Relaxed structures from a DFT study of an interstitial N2 molecule in amorphous In-Ga-Zn oxide (In:Ga:Zn = 10:1:1)

They can include metastable forms and reference structures, such as a clean host or a free molecule. Learned potentials proposed many of the starting structures, and made any amorphous part.

A periodic cell (Ga6In60N2O105Zn6), relaxed in r2SCAN:
179
Lattice="13.3499 0 0 0 13.3499 0 0 0 13.3499" pbc="T T T"
O 10.938 8.646 0.015
O 3.591 3.514 0.148
O 7.348 3.672 0.119
O 11.85 11.209 0.139
In 10.482 12.923 0.108
N 7.526 7.205 0.378
Zn 0.605 0.529 0.546
O 9.681 5.866 0.514
O 6.104 9.957 0.512
In 7.573 1.487 0.587
O 0.375 4.086 0.694
In 4.003 1.462 0.912
In 12.181 2.717 1.007
In 2.221 5.018 1.019
O 0.758 9.164 0.963
O 4.017 12.605 1.038
O 1.432 12.241 1.171
N 7.326 7.817 1.265
In 12.684 7.557 1.382
O 5.67 5.404 1.467
In 10.548 10.109 1.473
Zn 0.076 10.951 1.486
O 4.159 7.877 1.644
In 5.68 11.543 1.761
O 7.208 13.069 1.807
O 8.639 10.226 1.978
O 10.398 12.5 2.141
O 5.394 2.378 2.232
O 1.161 6.712 2.202
In 2.34 8.575 2.206
O 13.159 1.29 2.269
Ga 9.713 6.015 2.316
In 6.873 4.062 2.381
O 10.978 3.419 2.503
O 7.955 2.222 2.594
O 11.549 6.183 2.627
O 2.82 1.539 2.685
O 11.832 9.041 2.81
O 3.192 4.968 2.918
In 2.8 12.515 2.938
In 4.802 6.451 3.086
In 8.588 12.049 3.151
O 2.907 10.351 3.257
O 12.885 11.694 3.288
In 11.83 0.15 3.447
O 8.638 4.901 3.365
O 9.333 7.535 3.352
In 7.714 8.995 3.403
In 6.37 0.953 3.508
O 4.881 12.727 3.539
O 6.633 10.736 3.555
In 4.013 3.14 3.695
O 0.714 3.89 3.703
In 9.533 2.75 3.838
In 12.164 4.544 3.892
O 6.447 7.374 3.911
In 1.177 1.875 3.973
In 1.644 5.855 4.135
O 3.01 7.683 4.14
O 5.632 4.554 4.155
Zn 11.35 7.463 4.161
O 10.126 0.802 4.452
In 11.767 10.466 4.484
O 9.743 10.844 4.53
Ga 3.265 9.382 4.824
O 7.583 13.047 4.776
O 2.027 13.272 4.789
In 8.079 6.528 4.931
O 12.962 6.218 4.985
O 12.902 1.096 5.144
O 5.344 1.932 5.075
In 5.839 11.772 5.229
O 2.735 2.599 5.362
O 10.979 3.589 5.352
O 8.223 2.793 5.536
O 7.967 8.7 5.606
O 11.818 8.662 5.695
O 4.706 9.989 5.815
In 6.319 3.579 5.923
O 9.996 6.312 5.871
Zn 3.816 1.008 6
O 2.143 5.455 6.098
O 2.073 10.001 6.096
In 8.98 0.562 6.226
O 12.656 11.25 6.281
In 0.643 12.856 6.27
In 8.984 10.464 6.418
O 7.381 5.349 6.542
O 4.495 12.677 6.519
In 9.403 4.179 6.673
In 0.249 9.352 6.745
In 11.943 2.162 6.753
In 6.263 8.877 6.846
Ga 10.704 7.653 6.894
In 0.244 5.752 6.965
O 6.981 10.914 6.994
In 2.879 3.784 7.091
O 4.699 7.525 7.066
O 9.922 12.134 7.274
In 3.479 11.068 7.375
O 9.971 2.081 7.506
O 13.182 3.724 7.459
O 4.956 4.194 7.459
O 7.543 0.445 7.682
O 1.033 7.624 7.672
O 9.919 9.077 7.727
O 12.754 0.46 7.773
O 3.72 1.867 7.944
In 5.849 6.034 8.006
O 11.893 6.792 8.03
O 1.838 12.305 8.044
In 2.995 7.739 8.445
In 11.556 11.657 8.461
O 9.493 4.88 8.561
O 12.963 9.88 8.644
O 7.163 8.102 8.651
In 6.678 12.23 8.699
O 7.19 3.049 8.827
O 2.154 4.731 8.801
O 2.893 9.784 9.049
O 4.643 11.897 9.087
In 3.135 0.216 9.219
In 8.572 1.473 9.225
In 5.162 2.875 9.236
In 0.494 3.627 9.487
Ga 13.255 0.703 9.569
O 4.374 6.709 9.598
In 13.101 7.883 9.624
In 8.95 9.188 9.565
In 10.829 5.87 9.694
Ga 8.194 4.38 9.792
O 6.771 5.492 9.827
In 1.097 10.933 9.845
O 1.561 1.526 9.87
O 12.342 2.241 10.023
O 7.785 10.932 9.972
O 10.519 10.668 10.137
O 12.864 12.335 10.053
O 10.126 0.368 10.173
O 12.71 5.354 10.233
O 1.673 7.333 10.308
O 7.165 0.278 10.357
O 10.992 7.876 10.505
O 4.386 1.256 10.575
In 6.377 7.415 10.567
In 2.937 5.597 10.727
Zn 9.197 12.152 10.704
O 9.042 3.017 10.816
In 4.113 10.599 10.784
O 4.374 3.946 10.928
O 2.51 12.027 10.997
O 9.287 5.628 11.162
O 5.607 9.225 11.216
O 0.194 9.476 11.198
In 10.868 1.882 11.428
O 1.451 4.046 11.363
O 8.24 8.525 11.45
Ga 5.729 0.281 11.477
In 2.816 2.49 11.619
In 11.612 9.96 11.758
O 5.474 11.884 11.884
In 7.165 10.524 12.109
In 13.078 4.96 12.27
O 5.507 6.613 12.277
In 9.743 7.338 12.301
In 1.489 8.155 12.339
O 3.103 9.502 12.432
O 11.313 3.675 12.609
O 9.037 11.603 12.58
In 9.23 4.137 12.711
O 2.629 6.33 12.771
O 13.066 6.944 12.791
In 5.353 4.627 12.895
Zn 2.702 12.27 12.945
O 12.166 0.93 13.044
O 2.3 1.005 12.971
O 5.757 1.321 12.978
In 4.771 8.41 13.12
O 9.496 1.434 13.186

A periodic cell (Ga6In60N2O105Zn6), relaxed in HSE06:
179
Lattice="13.3499 0 0 0 13.3499 0 0 0 13.3499" pbc="T T T"
O 10.921 8.625 0.008
O 3.599 3.512 0.144
O 7.345 3.673 0.109
In 10.45 12.915 0.131
O 11.806 11.182 0.154
N 7.516 7.234 0.376
O 9.649 5.877 0.501
O 6.095 9.992 0.498
Zn 0.6 0.529 0.563
In 7.571 1.496 0.598
O 0.37 4.073 0.693
In 4.008 1.465 0.921
In 12.171 2.709 1.007
In 2.217 4.998 1.013
O 0.77 9.145 0.985
O 4.015 12.605 1.055
O 1.428 12.234 1.178
N 7.332 7.843 1.258
In 12.713 7.536 1.41
O 5.681 5.401 1.458
In 10.556 10.058 1.484
Zn 0.073 10.942 1.492
O 4.154 7.871 1.623
In 5.694 11.567 1.76
O 7.215 13.077 1.823
O 8.671 10.225 2.015
O 5.401 2.37 2.24
O 1.175 6.702 2.222
In 2.352 8.56 2.217
O 10.371 12.565 2.158
O 13.156 1.296 2.266
Ga 9.703 6.027 2.303
In 6.872 4.061 2.374
O 10.991 3.394 2.52
O 7.953 2.234 2.602
O 11.539 6.174 2.622
O 2.834 1.555 2.689
O 11.836 9.021 2.821
O 3.196 4.958 2.904
In 2.812 12.497 2.941
In 4.809 6.45 3.061
In 8.596 12.047 3.157
O 8.63 4.913 3.344
O 2.901 10.33 3.271
O 12.818 11.686 3.276
In 11.824 0.169 3.445
O 9.326 7.538 3.351
In 7.708 8.999 3.415
In 6.381 0.952 3.512
O 6.639 10.74 3.546
O 4.893 12.727 3.539
In 4.018 3.133 3.691
O 0.719 3.877 3.728
In 9.529 2.763 3.845
In 12.176 4.537 3.873
O 6.458 7.367 3.883
In 1.189 1.861 3.966
O 5.622 4.558 4.132
In 1.66 5.83 4.135
O 3.039 7.666 4.134
Zn 11.346 7.447 4.176
O 10.144 0.838 4.485
In 11.764 10.462 4.503
O 9.753 10.858 4.553
O 1.964 13.241 4.732
Ga 3.288 9.361 4.827
O 7.598 13.049 4.777
In 8.081 6.54 4.923
O 12.97 6.21 4.969
O 12.896 1.116 5.114
O 5.382 1.956 5.07
In 5.851 11.769 5.218
O 10.979 3.63 5.343
O 2.762 2.582 5.37
O 8.231 2.855 5.537
O 7.946 8.713 5.607
O 11.837 8.666 5.71
O 4.721 9.992 5.815
In 6.329 3.623 5.894
O 9.989 6.352 5.877
Zn 3.902 1.046 6.049
O 2.125 5.428 6.097
O 2.107 9.95 6.118
In 9.019 0.551 6.238
O 12.695 11.236 6.286
In 0.636 12.88 6.264
In 8.97 10.468 6.417
O 7.361 5.389 6.532
O 4.497 12.665 6.487
In 11.95 2.199 6.717
In 9.418 4.192 6.671
In 0.277 9.335 6.741
In 0.231 5.754 6.944
Ga 10.711 7.673 6.912
In 6.262 8.893 6.859
O 6.984 10.925 6.998
In 2.892 3.779 7.086
O 4.705 7.547 7.097
O 9.964 12.098 7.275
O 4.964 4.185 7.447
In 3.479 11.08 7.365
O 9.986 2.087 7.485
O 13.127 3.774 7.486
O 7.598 0.427 7.687
O 12.858 0.584 7.72
O 1.044 7.604 7.669
O 9.909 9.093 7.74
O 3.746 1.86 7.965
In 5.819 6.027 7.997
O 11.895 6.798 8.038
O 1.853 12.306 8.029
In 2.99 7.756 8.459
In 11.544 11.52 8.456
O 9.494 4.89 8.551
O 12.979 9.838 8.639
O 7.144 8.166 8.667
In 6.667 12.251 8.698
O 2.169 4.651 8.816
O 7.173 3.055 8.866
O 2.892 9.792 9.047
O 4.635 11.904 9.071
In 3.123 0.217 9.228
In 8.56 1.485 9.236
In 5.154 2.875 9.252
Ga 13.25 0.702 9.529
In 0.476 3.609 9.49
O 4.346 6.694 9.593
In 13.1 7.87 9.627
In 8.892 9.217 9.555
In 10.839 5.853 9.691
Ga 8.193 4.397 9.783
O 6.793 5.541 9.785
In 1.099 10.927 9.84
O 1.558 1.502 9.884
O 12.856 12.316 9.944
O 7.785 10.972 9.973
O 12.351 2.216 10.063
O 10.088 0.393 10.199
O 10.519 10.623 10.169
O 7.096 0.321 10.314
O 12.692 5.309 10.253
O 1.652 7.311 10.305
O 11.051 7.833 10.531
O 4.353 1.266 10.594
In 6.355 7.428 10.557
In 2.919 5.572 10.714
Zn 9.227 12.143 10.712
O 9.05 3.038 10.809
In 4.108 10.601 10.775
O 4.379 3.95 10.934
O 2.498 12.006 11
O 9.294 5.628 11.149
O 5.613 9.243 11.21
O 0.2 9.476 11.201
In 10.859 1.881 11.445
O 1.441 4.029 11.363
O 8.247 8.521 11.428
Ga 5.707 0.295 11.478
In 2.805 2.489 11.626
In 11.621 9.911 11.778
O 5.456 11.893 11.858
In 7.148 10.554 12.099
In 13.075 4.949 12.278
O 5.5 6.631 12.27
In 9.74 7.332 12.276
In 1.491 8.129 12.335
O 3.105 9.457 12.396
O 11.298 3.67 12.63
O 8.994 11.63 12.583
In 9.219 4.147 12.698
O 2.608 6.293 12.757
O 13.087 6.924 12.828
In 5.338 4.649 12.894
O 2.304 1.013 12.987
O 5.762 1.292 13.001
Zn 2.696 12.291 12.952
O 12.136 0.918 13.065
In 4.78 8.43 13.115
O 9.472 1.416 13.178

A periodic cell (Ga6In60O105Zn6), relaxed in r2SCAN:
177
Lattice="13.3499 0 0 0 13.3499 0 0 0 13.3499" pbc="T T T"
O 3.603 3.499 0.147
O 7.33 3.634 0.133
O 10.976 8.597 0.051
O 11.862 11.181 0.142
In 10.499 12.901 0.116
O 9.304 5.978 0.54
Zn 0.611 0.535 0.57
In 7.58 1.475 0.6
O 6.213 9.866 0.608
O 0.377 4.068 0.691
In 4.011 1.454 0.928
In 12.173 2.708 1.016
In 2.232 5.003 1.001
O 0.771 9.164 0.971
O 4.02 12.584 1.06
O 1.435 12.244 1.197
In 12.7 7.554 1.372
O 5.659 5.391 1.472
In 10.584 10.087 1.5
Zn 0.09 10.945 1.501
O 4.155 7.865 1.669
In 5.689 11.53 1.749
O 7.215 13.057 1.816
O 8.659 10.21 1.936
O 1.167 6.699 2.195
In 2.345 8.577 2.215
O 10.408 12.479 2.152
O 13.155 1.286 2.283
O 5.395 2.368 2.252
Ga 9.628 6.074 2.312
In 6.879 4.073 2.389
O 10.959 3.401 2.499
O 7.951 2.223 2.609
O 11.488 6.18 2.556
O 2.816 1.521 2.697
O 11.868 9.032 2.836
O 3.173 4.938 2.916
In 2.808 12.509 2.966
In 4.779 6.422 3.076
In 8.591 12.022 3.151
In 7.653 8.966 3.259
O 2.898 10.343 3.286
O 12.897 11.693 3.305
O 8.635 4.913 3.393
O 9.328 7.586 3.355
In 11.828 0.143 3.46
In 6.378 0.944 3.523
O 6.653 10.739 3.545
O 4.888 12.718 3.556
In 4.015 3.124 3.705
O 0.68 3.884 3.716
O 6.502 7.321 3.742
In 9.525 2.754 3.853
In 12.13 4.558 3.854
In 1.172 1.875 3.982
In 1.631 5.836 4.126
Zn 11.354 7.466 4.143
O 5.614 4.557 4.167
O 3.004 7.669 4.154
O 10.135 0.812 4.469
In 11.793 10.467 4.512
O 9.771 10.85 4.527
Ga 3.263 9.365 4.845
O 7.595 13.032 4.784
O 2.046 13.272 4.825
In 8.073 6.572 4.936
O 12.934 6.226 4.952
O 5.346 1.924 5.091
O 12.906 1.087 5.154
In 5.846 11.757 5.235
O 2.733 2.592 5.369
O 10.978 3.607 5.352
O 8.221 2.805 5.551
O 7.9 8.706 5.563
O 11.838 8.66 5.708
O 4.714 9.976 5.823
In 6.318 3.584 5.927
O 9.993 6.332 5.867
Zn 3.817 0.986 6.007
O 2.11 5.436 6.096
O 2.089 9.979 6.133
In 8.994 0.543 6.238
O 12.676 11.249 6.316
In 0.652 12.867 6.302
In 8.971 10.446 6.388
O 7.369 5.373 6.537
O 4.515 12.662 6.547
In 11.939 2.171 6.745
In 9.403 4.197 6.67
In 0.262 9.34 6.772
In 0.213 5.754 6.944
Ga 10.712 7.661 6.897
In 6.265 8.883 6.882
O 6.986 10.912 7.006
In 2.877 3.775 7.092
O 4.701 7.522 7.093
O 9.928 12.107 7.271
In 3.494 11.057 7.404
O 9.973 2.079 7.507
O 13.163 3.737 7.475
O 4.952 4.184 7.466
O 7.554 0.433 7.691
O 1.037 7.6 7.693
O 9.905 9.079 7.718
O 12.775 0.497 7.788
O 3.721 1.85 7.956
In 5.841 6.02 8.017
O 11.887 6.796 8.041
O 1.848 12.289 8.069
In 3.002 7.735 8.478
In 11.559 11.624 8.462
O 9.508 4.878 8.568
O 7.187 8.122 8.674
O 12.97 9.856 8.67
In 6.679 12.226 8.713
O 7.191 3.045 8.818
O 2.172 4.699 8.815
O 2.906 9.774 9.08
O 4.65 11.882 9.13
In 3.135 0.205 9.241
In 8.57 1.469 9.23
In 5.166 2.849 9.243
In 0.489 3.624 9.493
Ga 13.24 0.708 9.595
O 4.394 6.711 9.64
In 8.958 9.211 9.573
In 10.821 5.895 9.715
In 13.121 7.86 9.652
Ga 8.195 4.374 9.78
O 6.785 5.494 9.815
O 1.558 1.515 9.892
In 1.104 10.926 9.865
O 7.795 10.944 9.992
O 12.865 12.327 10.045
O 12.344 2.249 10.084
O 10.118 0.383 10.193
O 12.708 5.362 10.24
O 10.533 10.663 10.156
O 1.696 7.31 10.323
O 7.143 0.287 10.36
O 11.003 7.893 10.544
O 4.383 1.237 10.601
In 6.407 7.416 10.574
In 2.942 5.564 10.718
Zn 9.211 12.153 10.718
O 9.022 3.034 10.837
In 4.131 10.574 10.839
O 4.395 3.936 10.934
O 2.52 11.995 11.037
O 9.293 5.66 11.173
O 0.23 9.454 11.22
O 5.635 9.216 11.252
O 1.451 4.04 11.373
Ga 5.729 0.254 11.503
In 10.836 1.904 11.461
O 8.24 8.56 11.479
In 2.82 2.48 11.632
In 11.634 9.911 11.766
O 5.503 11.856 11.955
In 7.199 10.496 12.159
In 13.067 4.943 12.271
O 5.785 6.615 12.372
In 9.674 7.37 12.352
In 1.561 8.137 12.353
O 3.184 9.445 12.495
O 9.052 11.595 12.588
O 11.26 3.723 12.66
In 9.175 4.188 12.721
O 2.75 6.308 12.769
O 13.154 6.922 12.799
In 5.368 4.639 12.898
O 2.305 0.997 12.991
O 5.758 1.292 13.002
Zn 2.697 12.269 12.973
O 12.17 0.938 13.055
O 9.5 1.4 13.194
In 4.89 8.343 13.179
